Relaxed structures from a DFT study of a vacancy of Hf beside a vacancy of S in free-standing monolayer 1T-HfS2

They can include metastable forms and reference structures, such as a clean host or a free molecule. Learned potentials proposed many of the starting structures, and made any amorphous part.

A slab (Hf35S71, charge +2), relaxed in HSE06:
106
Lattice="21.8967 0 0 -10.9484 18.9631 0 0 0 19" pbc="T T F"
S 19.926 1.113 7.804
S 1.888 1.091 7.891
S 16.151 1.178 7.925
S 0 4.176 7.926
S 3.893 4.334 7.921
S 17.972 4.367 7.857
S 11 16.827 8.045
S 5.575 1.08 8.103
S -1.848 7.405 8.071
S 1.865 7.404 8.093
S -7.304 16.772 8.091
S 12.705 1.085 8.246
S 7.36 4.245 8.243
S 14.463 4.275 8.187
S 5.54 7.408 8.216
S 16.347 7.402 8.179
S -3.658 10.538 8.182
S 14.574 10.492 8.232
S 0.019 10.563 8.161
S 3.695 10.561 8.211
S 9.184 13.604 8.182
S 12.779 13.572 8.174
S -5.46 13.672 8.192
S -1.803 13.71 8.216
S 1.85 13.714 8.22
S 5.529 13.714 8.237
S -3.627 16.864 8.213
S 3.657 16.861 8.199
S 7.447 16.854 8.196
S 9.114 1.07 8.28
S 10.913 4.241 8.301
S 9.136 7.382 8.317
S 12.723 7.377 8.291
S 7.341 10.546 8.277
S 10.947 10.489 8.294
S 0.003 16.871 8.252
Hf 19.778 3.241 8.931
Hf 18.041 0.238 9.035
Hf 2.08 3.227 9
Hf 3.593 0.094 9.261
Hf 0.001 6.272 9.432
Hf 16.276 3.25 9.528
Hf -3.66 6.384 9.52
Hf -9.015 15.637 9.526
Hf 9.213 15.607 9.508
Hf 14.526 -0.002 9.623
Hf 5.543 3.164 9.595
Hf 3.66 6.371 9.568
Hf -5.456 9.481 9.63
Hf -1.796 9.479 9.56
Hf 1.824 9.483 9.573
Hf -7.234 12.584 9.624
Hf -3.621 12.64 9.622
Hf 0.017 12.642 9.648
Hf 3.664 12.667 9.645
Hf -5.45 15.82 9.597
Hf 5.517 15.865 9.621
Hf 9.121 3.157 9.733
Hf 12.713 3.17 9.713
Hf 7.3 6.33 9.725
Hf 14.563 6.356 9.686
Hf 5.478 9.489 9.664
Hf 12.779 9.453 9.738
Hf 10.998 12.546 9.725
Hf 7.281 12.617 9.707
Hf -1.815 15.795 9.673
Hf 1.836 15.801 9.658
S 10.746 18.001 9.739
Hf -3.686 18.942 9.68
Hf -0.039 18.961 9.695
Hf 10.928 6.321 9.78
Hf 9.123 9.464 9.763
S 18.321 2.115 10.66
S -1.841 5.07 10.719
S 3.493 2.132 10.771
S 1.808 5.087 10.758
S -9.374 17.855 10.836
S 0.005 8.329 10.944
S -5.647 17.955 10.947
S 5.627 18.08 10.854
S 14.64 2.126 11.041
S 5.408 5.241 11.042
S 16.466 5.249 10.998
S -3.61 8.388 11.013
S 3.622 8.402 11.04
S -1.807 11.551 11.042
S -7.292 14.738 11.037
S 7.404 14.835 11.039
S 10.994 14.765 11.023
S 7.227 2.102 11.106
S 14.639 8.428 11.127
S -5.444 11.577 11.076
S 1.844 11.567 11.05
S 5.478 11.609 11.114
S 12.827 11.593 11.134
S -3.673 14.747 11.062
S 0.021 14.743 11.09
S 3.718 14.796 11.066
S -1.861 17.9 11.116
S 1.851 17.919 11.095
S 10.936 2.098 11.161
S 9.093 5.261 11.181
S 12.789 5.267 11.158
S 7.265 8.435 11.154
S 10.956 8.437 11.196
S 9.134 11.613 11.15

A slab (Hf35S71, charge +1, net moment 1 μB), relaxed in HSE06:
106
Lattice="21.8967 0 0 -10.9484 18.9631 0 0 0 19" pbc="T T F"
S 19.874 1.201 7.622
S 18.024 4.376 7.91
S 16.288 1.082 8.014
S 0.121 4.156 8.121
S 7.313 16.682 8.058
S 3.838 4.258 8.173
S 14.531 4.252 8.218
S -1.826 7.4 8.178
S 1.874 7.364 8.227
S 16.369 7.426 8.25
S -0.005 10.543 8.24
S 5.476 13.637 8.231
S 3.611 16.835 8.189
S 12.744 1.062 8.268
S 10.947 4.232 8.332
S 5.517 7.366 8.307
S 12.754 7.393 8.337
S 3.664 10.511 8.262
S 7.321 10.5 8.3
S -3.679 10.562 8.282
S 14.565 10.574 8.338
S 9.156 13.611 8.254
S -5.516 13.729 8.341
S -1.85 13.712 8.299
S 1.804 13.688 8.252
S -3.678 16.875 8.337
S -0.03 16.859 8.293
S 5.51 1.068 8.353
S 9.122 1.063 8.35
S 7.353 4.229 8.351
S 9.145 7.376 8.361
S 10.954 10.532 8.361
S 12.742 13.776 8.389
S -7.394 16.872 8.368
S 1.651 0.996 8.646
S 10.764 17.253 8.763
Hf 19.832 3.208 8.95
Hf 18.338 0.056 9.075
Hf 2.089 3.247 9.437
Hf 16.36 3.143 9.522
Hf -0.009 6.277 9.577
Hf -3.66 6.359 9.609
Hf 5.461 15.827 9.581
Hf 3.689 18.935 9.618
Hf 12.773 3.144 9.713
Hf 14.6 6.329 9.723
Hf 3.686 6.38 9.726
Hf -5.483 9.501 9.723
Hf -1.825 9.484 9.655
Hf 1.805 9.475 9.659
Hf 5.474 9.479 9.723
Hf -0.013 12.642 9.704
Hf 3.63 12.644 9.667
Hf 7.253 12.585 9.701
Hf -3.664 12.663 9.737
Hf 9.015 15.631 9.656
Hf 1.818 15.798 9.688
Hf 0.014 18.954 9.732
Hf 3.606 0.078 9.751
Hf 5.583 3.16 9.796
Hf 9.168 3.155 9.786
Hf 7.333 6.327 9.799
Hf 10.968 6.321 9.801
Hf 9.138 9.472 9.796
Hf 12.774 9.482 9.791
Hf 10.949 12.625 9.811
Hf -7.31 12.663 9.776
Hf -1.831 15.806 9.755
Hf -5.496 15.851 9.765
Hf -3.653 18.955 9.794
Hf 12.761 15.819 9.891
S 9.622 18.003 10.368
S 18.439 2.05 10.666
S -1.853 5.05 10.799
S 5.675 17.991 10.855
S 1.801 5.182 11.023
S 16.478 5.191 11.028
S 14.695 2.09 11.055
S 3.649 2.231 11.143
S -3.632 8.388 11.094
S -0.012 8.354 11.056
S 3.623 8.432 11.146
S -1.824 11.56 11.127
S 1.82 11.567 11.108
S 5.449 11.595 11.144
S 0.015 14.739 11.145
S 3.678 14.763 11.074
S 7.236 14.768 11.117
S 1.894 17.908 11.107
S 7.335 2.11 11.237
S 11.002 2.094 11.191
S 12.818 5.244 11.177
S 5.467 5.296 11.185
S 9.146 5.266 11.23
S 7.281 8.446 11.203
S 10.958 8.431 11.233
S 14.626 8.413 11.18
S -5.48 11.599 11.181
S 9.078 11.598 11.193
S 12.777 11.596 11.224
S 10.854 14.742 11.199
S -3.668 14.756 11.178
S -5.483 17.923 11.219
S -1.798 17.902 11.192
S -7.318 14.789 11.258
S -8.931 17.902 11.378

A slab (Hf35S71, charge +1, net moment 1 μB), relaxed in HSE06:
106
Lattice="21.8967 0 0 -10.9484 18.9631 0 0 0 19" pbc="T T F"
S 19.93 1.146 7.748
S 18.013 4.354 7.897
S 16.306 1.074 8.044
S 0.053 4.171 8.017
S 3.872 4.302 8.008
S -1.845 7.402 8.119
S 1.863 7.384 8.136
S 7.359 16.708 8.109
S 1.823 1.059 8.191
S 5.544 1.06 8.212
S 12.755 1.058 8.245
S 14.531 4.245 8.197
S 5.527 7.388 8.222
S 16.365 7.417 8.207
S 3.67 10.53 8.208
S -3.683 10.557 8.226
S -0.006 10.551 8.181
S -1.845 13.709 8.243
S 1.814 13.698 8.217
S 5.492 13.661 8.217
S 3.632 16.843 8.186
S 9.133 1.058 8.282
S 7.365 4.235 8.25
S 10.951 4.231 8.278
S 9.15 7.384 8.298
S 12.754 7.392 8.293
S 7.329 10.522 8.259
S 10.954 10.542 8.326
S 14.562 10.563 8.289
S -5.518 13.711 8.281
S 9.165 13.656 8.269
S -7.439 16.787 8.296
S -3.675 16.86 8.26
S -0.017 16.857 8.251
S 12.737 13.78 8.384
Hf 19.816 3.218 8.97
S 10.772 17.456 9.104
Hf 18.321 0.067 9.173
Hf 2.096 3.234 9.186
Hf 3.581 0.077 9.523
Hf 16.349 3.15 9.533
Hf -0.003 6.276 9.495
Hf -3.664 6.367 9.569
Hf 3.675 6.373 9.617
Hf -1.822 9.482 9.595
Hf 1.808 9.477 9.591
Hf 3.637 12.647 9.633
Hf 5.466 15.831 9.59
Hf 3.678 18.94 9.626
Hf 12.762 3.147 9.682
Hf 5.57 3.156 9.651
Hf 9.157 3.152 9.711
Hf 7.323 6.327 9.713
Hf 10.958 6.319 9.746
Hf 14.592 6.329 9.688
Hf -5.482 9.498 9.674
Hf 5.474 9.479 9.664
Hf 9.135 9.471 9.749
Hf 12.771 9.475 9.75
Hf -0.011 12.641 9.653
Hf 7.264 12.589 9.681
Hf 14.592 12.646 9.724
Hf -3.662 12.658 9.678
Hf 9.027 15.649 9.72
Hf -5.488 15.849 9.688
Hf -1.83 15.804 9.696
Hf 1.819 15.798 9.662
Hf -3.668 18.953 9.708
Hf 0.004 18.955 9.689
Hf 10.958 12.619 9.795
Hf -9.094 15.794 9.954
S 18.405 2.101 10.713
S 9.46 17.988 10.65
S -1.838 5.076 10.769
S 3.583 2.212 10.937
S 1.816 5.142 10.867
S 5.641 17.982 10.898
S 16.472 5.217 11.008
S -0.005 8.349 10.985
S -3.627 8.395 11.048
S 7.293 2.116 11.134
S 10.973 2.098 11.142
S 14.668 2.1 11.052
S 5.45 5.27 11.072
S 12.802 5.25 11.138
S 3.623 8.415 11.064
S 7.273 8.431 11.14
S 14.627 8.415 11.139
S -5.47 11.593 11.132
S -1.823 11.558 11.071
S 1.82 11.56 11.057
S 5.451 11.588 11.105
S 0.005 14.736 11.101
S -3.674 14.758 11.115
S 3.675 14.758 11.058
S 7.239 14.761 11.134
S -5.526 17.948 11.089
S -1.821 17.904 11.127
S 1.87 17.905 11.087
S 9.125 5.262 11.158
S 10.951 8.424 11.185
S 9.079 11.584 11.166
S 12.791 11.582 11.192
S 10.878 14.714 11.22
S -7.268 14.761 11.242
S -8.936 17.943 11.252

A slab (Hf35S71), relaxed in HSE06:
106
Lattice="21.8967 0 0 -10.9484 18.9631 0 0 0 19" pbc="T T F"
S 19.879 1.193 7.534
S 18.026 4.374 7.808
S 16.291 1.071 7.923
S 0.11 4.171 8.019
S 7.311 16.665 8
S 14.527 4.249 8.116
S 3.868 4.276 8.099
S -1.821 7.408 8.091
S 3.61 16.822 8.121
S 12.74 1.054 8.183
S 10.934 4.231 8.249
S 1.882 7.372 8.158
S 12.745 7.399 8.249
S 16.372 7.427 8.153
S 0.003 10.549 8.177
S 3.671 10.514 8.213
S -3.674 10.575 8.209
S 5.483 13.628 8.188
S 9.16 13.621 8.231
S 1.808 13.683 8.199
S -0.035 16.849 8.233
S 9.113 1.057 8.288
S 7.34 4.222 8.293
S 5.518 7.374 8.254
S 9.132 7.384 8.298
S 7.319 10.511 8.26
S 10.945 10.553 8.312
S 14.563 10.583 8.266
S -1.851 13.714 8.252
S -5.51 13.759 8.317
S -3.703 16.855 8.32
S 1.806 1.045 8.397
S 5.466 1.033 8.36
S 12.735 13.838 8.426
S -7.425 16.86 8.458
S 10.77 17.229 8.723
Hf 19.833 3.209 8.851
Hf 18.347 0.044 8.995
Hf 2.093 3.218 9.301
Hf 16.36 3.139 9.418
Hf -0.001 6.27 9.497
Hf -3.66 6.366 9.508
Hf 5.469 15.824 9.522
Hf 3.686 18.933 9.53
Hf 12.767 3.143 9.614
Hf 14.6 6.333 9.618
Hf -5.49 9.519 9.635
Hf -1.827 9.484 9.579
Hf 1.806 9.473 9.6
Hf 3.632 12.645 9.623
Hf 9.034 15.646 9.633
Hf 1.815 15.797 9.629
Hf 5.564 3.126 9.734
Hf 9.155 3.146 9.714
Hf 7.324 6.32 9.74
Hf 10.962 6.323 9.715
Hf 3.68 6.362 9.673
Hf 5.476 9.475 9.68
Hf 9.142 9.482 9.746
Hf 12.777 9.494 9.71
Hf -0.02 12.644 9.651
Hf 7.266 12.589 9.678
Hf -7.33 12.705 9.721
Hf -3.678 12.666 9.694
Hf -1.845 15.81 9.713
Hf -3.689 18.948 9.749
Hf -0.002 18.95 9.66
Hf 10.978 12.658 9.776
Hf -5.519 15.86 9.821
Hf 3.493 0.042 9.868
Hf -9.137 15.945 10.104
S 9.614 18.029 10.292
S 18.437 2.055 10.571
S -1.859 5.046 10.705
S 5.674 18.003 10.779
S 1.789 5.181 10.93
S 16.476 5.189 10.923
S 14.697 2.095 10.958
S -0.018 8.35 10.982
S -3.634 8.377 11.005
S 3.675 14.768 11.021
S 1.901 17.916 11.032
S 11.01 2.099 11.11
S 3.595 2.28 11.104
S 12.823 5.242 11.079
S 5.465 5.294 11.128
S 3.619 8.43 11.09
S 14.629 8.401 11.089
S -1.819 11.547 11.067
S -5.471 11.568 11.117
S 1.819 11.563 11.055
S 5.445 11.594 11.104
S 0.024 14.736 11.092
S 7.221 14.78 11.077
S -1.776 17.906 11.138
S 7.339 2.122 11.184
S 9.153 5.265 11.157
S 7.283 8.439 11.151
S 10.967 8.422 11.16
S 9.079 11.589 11.155
S 12.782 11.574 11.177
S -3.632 14.733 11.163
S 10.801 14.726 11.231
S -5.426 17.935 11.231
S -7.259 14.702 11.286
S -8.933 17.886 11.466

A slab (Hf35S71), relaxed in HSE06:
106
Lattice="21.8967 0 0 -10.9484 18.9631 0 0 0 19" pbc="T T F"
S 2.005 1.147 7.867
S 3.846 4.343 7.949
S 10.971 16.674 7.874
S 5.582 1.081 8.035
S -7.237 16.823 7.994
S 9.174 1.074 8.123
S 7.365 4.262 8.133
S 9.092 13.638 8.084
S 12.793 13.633 8.083
S -5.445 13.66 8.121
S -3.614 16.822 8.091
S 0.008 16.839 8.143
S 7.216 16.956 8.095
S 12.771 1.078 8.168
S 16.378 1.124 8.189
S 10.963 4.246 8.186
S 14.582 4.234 8.24
S 18.182 4.17 8.229
S -1.846 7.294 8.233
S 1.804 7.331 8.186
S 16.423 7.334 8.235
S 5.499 7.401 8.19
S 9.138 7.399 8.206
S 12.773 7.378 8.221
S -3.641 10.484 8.19
S 0 10.487 8.19
S 3.649 10.511 8.201
S 7.3 10.549 8.208
S 10.945 10.526 8.178
S 14.607 10.49 8.174
S -1.809 13.654 8.156
S 1.827 13.659 8.174
S 5.47 13.676 8.172
S 3.63 16.859 8.157
S -0.141 4.001 8.292
S 20.507 0.707 9.112
Hf 2.114 3.154 9.106
Hf 9.246 15.871 9.267
Hf -9.165 15.946 9.434
Hf -7.411 18.951 9.397
Hf 5.575 3.112 9.496
Hf -7.321 12.708 9.549
Hf 10.981 12.707 9.541
Hf -5.509 15.821 9.532
Hf -3.692 18.928 9.493
Hf 9.139 3.154 9.584
Hf 12.722 3.173 9.637
Hf 0.036 6.246 9.622
Hf 3.694 6.334 9.625
Hf 7.313 6.335 9.629
Hf -1.817 9.457 9.621
Hf 1.827 9.456 9.624
Hf 5.505 9.501 9.639
Hf 9.131 9.525 9.637
Hf 12.765 9.521 9.629
Hf 16.394 9.525 9.631
Hf -3.663 12.642 9.591
Hf -0.011 12.623 9.614
Hf 3.652 12.626 9.625
Hf 7.334 12.694 9.648
Hf -1.843 15.785 9.568
Hf 1.813 15.773 9.58
Hf 5.492 15.764 9.571
Hf -0.052 18.94 9.571
Hf 3.551 18.932 9.586
Hf 7.094 18.943 9.622
Hf 16.292 3.165 9.742
Hf 19.819 3.216 9.671
Hf 14.556 6.349 9.684
Hf 10.93 6.355 9.653
Hf 18.196 6.382 9.699
S 9.289 18.292 10.678
S 3.602 2.15 10.815
S 1.875 5.092 10.884
S -7.31 14.771 10.936
S 7.381 14.855 10.939
S 10.902 14.861 10.891
S -9.015 17.896 10.85
S -5.473 17.931 10.906
S 7.297 2.082 10.979
S 10.924 2.083 11.042
S 5.491 5.221 11
S 0.002 8.339 11.049
S -5.476 11.597 11.031
S -1.825 11.558 11.039
S 1.82 11.558 11.049
S 9.157 11.639 11.041
S 12.766 11.642 11.017
S -3.657 14.748 10.991
S -0.005 14.735 11.02
S 3.655 14.755 11.022
S -1.834 17.897 10.987
S 1.807 17.887 11.028
S 14.521 2.063 11.095
S 18.138 2.105 11.133
S -1.836 5.169 11.114
S 9.122 5.252 11.055
S 12.747 5.263 11.093
S 16.39 5.283 11.124
S -3.643 8.422 11.097
S 3.653 8.403 11.055
S 7.309 8.435 11.072
S 10.95 8.453 11.077
S 14.588 8.457 11.084
S 5.482 11.606 11.061
S 5.436 17.882 11.067

A slab (Hf35S71, charge -1, net moment 1 μB), relaxed in r2SCAN+rVV10:
106
Lattice="21.7999 0 0 -10.8999 18.8793 0 0 0 19" pbc="T T F"
S 19.898 1.115 7.802
S 17.97 4.317 7.839
S 16.26 1.049 7.99
S 0.048 4.159 7.99
S 3.821 4.26 7.979
S 7.269 16.675 8.04
S 12.686 1.04 8.128
S 14.469 4.224 8.075
S 1.85 7.346 8.101
S -1.824 7.363 8.07
S 16.315 7.378 8.11
S 0.003 10.496 8.139
S 3.617 16.742 8.116
S 1.789 1.038 8.204
S 5.467 1.022 8.197
S 9.081 1.037 8.184
S 7.304 4.203 8.164
S 10.886 4.207 8.151
S 5.477 7.347 8.159
S 9.089 7.351 8.187
S 12.694 7.363 8.165
S -3.645 10.509 8.162
S 3.644 10.482 8.159
S 7.275 10.477 8.181
S 10.899 10.498 8.208
S 14.518 10.509 8.187
S -1.825 13.634 8.199
S 1.81 13.619 8.169
S 5.451 13.602 8.158
S 9.098 13.592 8.183
S -5.457 13.658 8.232
S -3.652 16.755 8.222
S -0.017 16.757 8.177
S 12.708 13.682 8.265
S 10.927 16.733 8.284
S -7.294 16.752 8.274
Hf 19.738 3.194 8.977
Hf 2.061 3.187 9.179
Hf 18.3 0.02 9.258
Hf 16.275 3.109 9.436
Hf 12.699 3.127 9.549
Hf -0.001 6.239 9.475
Hf -3.657 6.339 9.51
Hf 3.673 18.845 9.513
Hf 5.525 3.098 9.589
Hf 9.104 3.128 9.6
Hf 3.662 6.334 9.585
Hf 7.28 6.293 9.622
Hf 10.902 6.301 9.616
Hf 14.524 6.3 9.564
Hf -1.813 9.436 9.551
Hf 1.809 9.43 9.562
Hf 5.47 9.462 9.605
Hf 9.09 9.456 9.635
Hf 12.71 9.459 9.629
Hf 16.328 9.472 9.588
Hf -7.296 12.637 9.646
Hf -3.652 12.599 9.641
Hf -0.004 12.587 9.618
Hf 3.643 12.59 9.604
Hf 7.286 12.617 9.617
Hf 1.825 15.727 9.601
Hf 5.483 15.753 9.561
Hf 9.105 15.778 9.611
Hf -3.676 18.851 9.631
Hf -0.001 18.859 9.591
Hf 3.47 0.01 9.655
Hf 10.906 12.626 9.661
Hf -1.829 15.731 9.651
Hf -5.488 15.769 9.715
Hf -9.108 15.84 9.851
S 18.268 2.146 10.706
S -1.839 5.074 10.756
S 9.133 17.915 10.763
S 14.573 2.095 10.949
S 3.572 2.22 10.949
S 1.801 5.126 10.856
S 16.368 5.201 10.917
S 5.538 17.891 10.886
S 10.927 2.095 11.032
S 5.444 5.242 11.015
S 12.735 5.224 11.012
S -3.621 8.349 10.987
S -0.007 8.315 10.958
S 3.616 8.371 11.024
S 14.546 8.368 11.031
S -1.807 11.493 11.036
S 1.817 11.502 11.027
S 5.439 11.525 11.049
S 3.648 14.689 11.02
S 7.229 14.687 11.04
S 1.854 17.838 11.004
S 7.281 2.107 11.062
S 9.095 5.234 11.05
S 7.26 8.386 11.059
S 10.904 8.38 11.067
S -5.442 11.507 11.065
S 9.064 11.528 11.078
S 12.718 11.521 11.088
S -3.612 14.665 11.099
S 0.02 14.669 11.058
S 10.833 14.66 11.144
S -1.792 17.833 11.062
S -5.431 17.861 11.1
S -7.226 14.635 11.16
S -8.972 17.811 11.198

A slab (Hf35S71, charge -1, net moment 1 μB), relaxed in HSE06:
106
Lattice="21.8967 0 0 -10.9484 18.9631 0 0 0 19" pbc="T T F"
S 19.94 1.142 7.774
S 18.031 4.349 7.85
S 16.323 1.058 8.007
S 0.049 4.169 8.013
S 3.855 4.288 7.994
S 14.529 4.247 8.099
S -1.833 7.396 8.088
S 1.858 7.377 8.119
S 16.382 7.415 8.131
S 7.298 16.742 8.058
S 3.629 16.819 8.136
S 5.499 1.033 8.221
S 9.125 1.048 8.208
S 12.741 1.049 8.153
S 1.835 1.054 8.201
S 7.341 4.226 8.19
S 10.935 4.231 8.178
S 5.505 7.383 8.18
S 9.13 7.387 8.212
S 12.749 7.399 8.19
S 0.002 10.543 8.157
S 3.66 10.529 8.178
S 7.308 10.526 8.203
S 10.946 10.55 8.233
S -3.663 10.558 8.18
S 14.579 10.561 8.209
S -1.835 13.697 8.217
S 1.816 13.682 8.188
S 5.474 13.664 8.177
S 9.138 13.656 8.208
S -3.669 16.833 8.242
S -0.017 16.836 8.198
S -5.484 13.724 8.252
S 12.759 13.758 8.297
S -7.334 16.827 8.301
S 10.958 16.823 8.323
Hf 19.81 3.208 8.966
Hf 2.087 3.2 9.182
Hf 18.381 0.019 9.259
Hf 16.342 3.125 9.452
Hf -0.002 6.264 9.489
Hf -3.676 6.368 9.522
Hf 3.689 18.932 9.53
Hf 5.558 3.116 9.611
Hf 9.147 3.146 9.624
Hf 12.755 3.145 9.571
Hf 7.313 6.325 9.644
Hf 10.951 6.333 9.639
Hf 14.587 6.332 9.586
Hf 3.679 6.363 9.6
Hf -1.823 9.478 9.564
Hf 1.816 9.472 9.575
Hf 5.492 9.505 9.622
Hf 12.765 9.506 9.648
Hf 16.4 9.517 9.605
Hf -0.005 12.642 9.631
Hf 3.657 12.647 9.619
Hf 7.315 12.671 9.633
Hf 1.831 15.797 9.619
Hf 5.503 15.825 9.576
Hf 9.133 15.841 9.642
Hf -3.687 18.937 9.647
Hf 0 18.945 9.611
Hf 3.496 0.014 9.673
Hf 9.131 9.502 9.657
Hf -7.331 12.697 9.662
Hf -3.669 12.656 9.656
Hf 10.953 12.686 9.683
Hf -5.512 15.842 9.734
Hf -1.836 15.803 9.668
Hf -9.145 15.92 9.891
S 18.353 2.157 10.705
S 9.198 18.003 10.739
S -1.853 5.093 10.756
S 1.813 5.148 10.862
S 16.441 5.226 10.931
S 5.566 17.976 10.891
S 14.638 2.107 10.966
S 3.589 2.239 10.961
S 5.468 5.271 11.031
S 12.791 5.251 11.031
S -3.639 8.39 10.998
S -0.009 8.351 10.967
S 3.631 8.412 11.035
S 14.61 8.411 11.047
S -1.816 11.544 11.045
S 1.823 11.553 11.037
S 3.661 14.754 11.032
S 1.862 17.917 11.019
S 7.318 2.119 11.08
S 10.976 2.106 11.052
S 9.136 5.262 11.069
S 7.29 8.428 11.075
S 10.952 8.423 11.085
S -5.468 11.563 11.077
S 5.46 11.578 11.061
S 9.1 11.583 11.094
S 12.774 11.576 11.103
S -3.628 14.732 11.111
S 0.018 14.734 11.07
S 7.251 14.751 11.057
S -5.449 17.945 11.113
S -1.799 17.913 11.076
S -7.255 14.702 11.178
S 10.877 14.726 11.168
S -8.987 17.895 11.226

A slab (Hf35S71, charge -2), relaxed in r2SCAN+rVV10:
106
Lattice="21.7999 0 0 -10.8999 18.8793 0 0 0 19" pbc="T T F"
S 3.821 4.288 7.936
S 17.98 4.288 7.935
S 1.86 1.077 8.035
S 19.943 1.077 8.035
S 0.001 4.162 8.023
S 5.499 1.043 8.107
S 12.698 1.045 8.15
S 16.303 1.043 8.106
S 7.315 4.216 8.131
S 14.486 4.216 8.131
S -1.833 7.35 8.116
S 1.835 7.349 8.116
S 10.901 16.615 8.087
S -7.244 16.758 8.128
S 7.246 16.758 8.127
S 9.104 1.045 8.15
S 10.901 4.209 8.155
S 5.475 7.357 8.154
S 9.094 7.35 8.179
S 12.707 7.35 8.179
S 16.327 7.357 8.153
S -3.639 10.49 8.176
S 0.001 10.489 8.16
S 3.64 10.49 8.176
S 7.268 10.48 8.183
S 10.901 10.475 8.182
S 14.534 10.48 8.183
S -5.443 13.628 8.192
S -1.814 13.62 8.191
S 1.816 13.62 8.191
S 5.445 13.628 8.191
S 9.067 13.594 8.168
S 12.735 13.594 8.168
S -3.629 16.744 8.162
S 3.63 16.744 8.161
S 0.001 16.754 8.173
Hf 2.062 3.175 9.107
Hf 19.739 3.175 9.107
Hf 5.525 3.091 9.525
Hf 16.277 3.091 9.524
Hf 0.001 6.231 9.516
Hf -7.438 18.873 9.547
Hf 7.44 18.874 9.547
Hf 9.103 3.126 9.578
Hf 12.699 3.126 9.577
Hf 3.661 6.331 9.578
Hf 7.277 6.297 9.606
Hf 10.901 6.307 9.618
Hf 14.524 6.296 9.606
Hf 18.14 6.331 9.577
Hf -1.812 9.431 9.581
Hf 1.814 9.431 9.581
Hf 5.478 9.473 9.611
Hf 9.091 9.469 9.622
Hf 12.711 9.469 9.623
Hf 16.324 9.473 9.611
Hf -7.303 12.649 9.631
Hf -3.653 12.598 9.633
Hf 0.001 12.589 9.632
Hf 3.654 12.598 9.632
Hf 7.304 12.649 9.63
Hf 10.901 12.65 9.593
Hf -1.833 15.732 9.627
Hf 1.835 15.732 9.626
Hf -5.511 15.759 9.64
Hf 5.513 15.759 9.638
Hf 9.17 15.866 9.581
Hf 12.632 15.866 9.581
Hf -3.681 18.845 9.553
Hf 3.682 18.845 9.552
Hf 0.001 18.855 9.585
S -1.821 5.102 10.844
S 1.823 5.102 10.844
S 3.563 2.196 10.868
S 18.238 2.196 10.868
S 7.264 2.095 11.011
S 10.901 2.092 11.034
S 14.538 2.095 11.01
S 5.447 5.222 10.987
S 9.085 5.228 11.039
S 12.717 5.228 11.038
S 16.354 5.222 10.987
S 0.001 8.32 10.989
S -3.62 8.361 11.028
S 3.622 8.362 11.028
S -1.812 11.502 11.047
S 1.814 11.502 11.047
S -8.982 17.804 11.033
S -1.819 17.837 11.029
S 1.821 17.837 11.028
S 8.983 17.803 11.032
S -5.447 17.865 11.009
S 5.448 17.865 11.008
S 7.267 8.382 11.054
S 10.901 8.385 11.064
S 14.535 8.381 11.053
S -5.442 11.518 11.065
S 5.444 11.518 11.064
S 9.092 11.534 11.061
S 12.709 11.534 11.061
S -7.258 14.675 11.061
S -3.63 14.68 11.062
S 0.001 14.674 11.062
S 3.632 14.68 11.061
S 7.259 14.675 11.06
S 10.9 14.68 11.054

A slab (Hf35S71, charge +2), relaxed in HSE06:
106
Lattice="21.8967 0 0 -10.9484 18.9631 0 0 0 19" pbc="T T F"
S 1.904 1.06 7.896
S 19.996 1.061 7.895
S 0.002 4.143 7.907
S 3.887 4.308 7.852
S 18.012 4.309 7.853
S -1.856 7.384 8.004
S 1.859 7.383 8.003
S 5.574 1.06 8.059
S 16.327 1.06 8.061
S 7.373 4.228 8.143
S 14.527 4.228 8.145
S 5.538 7.392 8.105
S 16.362 7.393 8.107
S -3.679 10.543 8.102
S 3.682 10.542 8.099
S 0.001 10.552 8.059
S -1.83 13.714 8.134
S 1.831 13.714 8.132
S 9.134 1.051 8.208
S 12.766 1.051 8.208
S 10.95 4.22 8.206
S 9.154 7.386 8.204
S 12.747 7.386 8.205
S 7.342 10.532 8.163
S 14.558 10.534 8.166
S 10.951 10.558 8.242
S -5.508 13.699 8.16
S 5.511 13.698 8.157
S -7.438 16.744 8.191
S 7.44 16.744 8.189
S -3.651 16.864 8.155
S 0.001 16.864 8.181
S 3.653 16.865 8.153
S 9.166 13.751 8.278
S 12.734 13.752 8.28
Hf 2.092 3.218 8.978
Hf 19.807 3.219 8.977
Hf 3.622 0.098 9.278
Hf 18.28 0.098 9.279
Hf 0.002 6.269 9.365
Hf 5.566 3.168 9.519
Hf 16.334 3.168 9.521
Hf -3.664 6.364 9.476
Hf 3.667 6.364 9.475
Hf -1.81 9.471 9.468
Hf 1.813 9.471 9.466
Hf -3.641 12.639 9.547
Hf 0.001 12.629 9.543
Hf 3.644 12.638 9.543
Hf 9.15 3.153 9.634
Hf 12.75 3.153 9.635
Hf 7.317 6.327 9.605
Hf 14.583 6.327 9.607
Hf -5.466 9.472 9.558
Hf 5.469 9.471 9.555
Hf 7.271 12.573 9.585
Hf 14.628 12.574 9.589
Hf -5.435 15.838 9.558
Hf -1.812 15.793 9.602
Hf 1.815 15.793 9.601
Hf 5.437 15.837 9.555
Hf -3.655 18.953 9.629
Hf 0.001 18.957 9.634
Hf 3.659 18.953 9.629
Hf 10.95 6.313 9.663
Hf 9.133 9.46 9.661
Hf 12.767 9.46 9.662
Hf 10.95 12.599 9.723
S 10.954 18.044 9.662
Hf -8.97 15.665 9.856
Hf 8.97 15.662 9.854
S 3.535 2.162 10.749
S 18.367 2.161 10.749
S -1.822 5.105 10.701
S 1.826 5.105 10.701
S 5.431 5.253 10.946
S 16.469 5.253 10.948
S 0.002 8.339 10.858
S -3.617 8.4 10.939
S 3.621 8.4 10.937
S 1.823 11.546 10.948
S -5.595 17.962 10.928
S 5.599 17.96 10.927
S 9.304 17.968 10.949
S 7.257 2.116 11.031
S 14.643 2.115 11.032
S 7.265 8.425 11.037
S 14.634 8.425 11.04
S -1.819 11.546 10.95
S -5.455 11.579 11.012
S 5.457 11.578 11.008
S -3.673 14.743 11.003
S 0.002 14.717 11.015
S 3.676 14.741 11
S -1.842 17.891 11.047
S 1.845 17.89 11.047
S -9.296 17.971 10.953
S 10.95 2.099 11.081
S 9.107 5.265 11.067
S 12.792 5.264 11.068
S 10.949 8.425 11.097
S 9.086 11.579 11.09
S 12.812 11.579 11.091
S -7.217 14.717 11.148
S 7.218 14.715 11.145
S 10.949 14.758 11.138
